Computed properties of BaAu3TlIn2 (Pm)

This crystal was derived from BaAu3In3 (Pmmn; itself a constructed crystal) by replacing 33.3% of the In by Tl in an ordered pattern.

How was it computed?
The geometry is from r2SCAN (our DFT code, 500 eV cutoff) under symmetry constraints. Values from PBEsol (our DFT code) and the machine-learned potential SevenNet-l3i5 follow a separate relaxation.

Computing times, on virtual CPUs of a shared AMD EPYC server
Method | k-points | One run
r2SCAN (our DFT code) | 7×4×4 | 2.7 min on 2 CPUs
PBEsol (our DFT code) | 7×4×4 | 2.9 min on 1 CPU
r2SCAN+D3(BJ)-ATM (our DFT code) | 7×4×4 | 83 s on 2 CPUs
TM (VASP) | 7×4×4 | not given
SevenNet-l3i5 | n/a | under 1 s on 1 CPU
One run is the wall time to compute the 14-atom cell from scratch, at fixed geometry with those k-points, plus any analysis of its bands, orbitals and charges, which differs between methods.

The density of states is a broadened average over interpolated bands, and can be 20% or more from the value at the Fermi level itself.

Where are the atoms?
The crystal is monoclinic (Pm). Its primitive cell in extended XYZ format, in Å:
14
Lattice="4.7069 0 0 0 7.9644 0.0094 0 0.011 9.3321" pbc="T T T"
In 0 3.959 1.3
In 0 6.442 5.739
In 0 1.551 5.746
In 2.353 2.436 3.634
Tl 2.353 0.02 8.141
Tl 2.353 5.601 3.599
Ba 0 7.952 2.078
Ba 2.353 3.985 7.116
Au 0 3.94 4.216
Au 2.353 0.077 5.163
Au 0 5.988 8.483
Au 2.353 5.644 0.772
Au 0 1.993 8.503
Au 2.353 2.259 0.898

What does the calculation predict?
Property | r2SCAN | PBEsol | SevenNet-l3i5
Formation energy (eV/atom) | −0.512 | −0.446 | −0.440
Volume per atom (Å³) | 24.99 | 24.12 | 26.09
Bulk modulus (GPa) | 61 | 67 | 46
Density of states within 0.4 eV of E_F (states/eV per atom) | 0.37 | 0.39 | n/a
Shear modulus (GPa) | 22 | 22 | 10
Debye temperature from elasticity (K) | 161 | 160 | 108

It has no band gap in r2SCAN.

What is known of its stability?
At 0 K, PBEsol finds no imaginary vibration at the zone centre.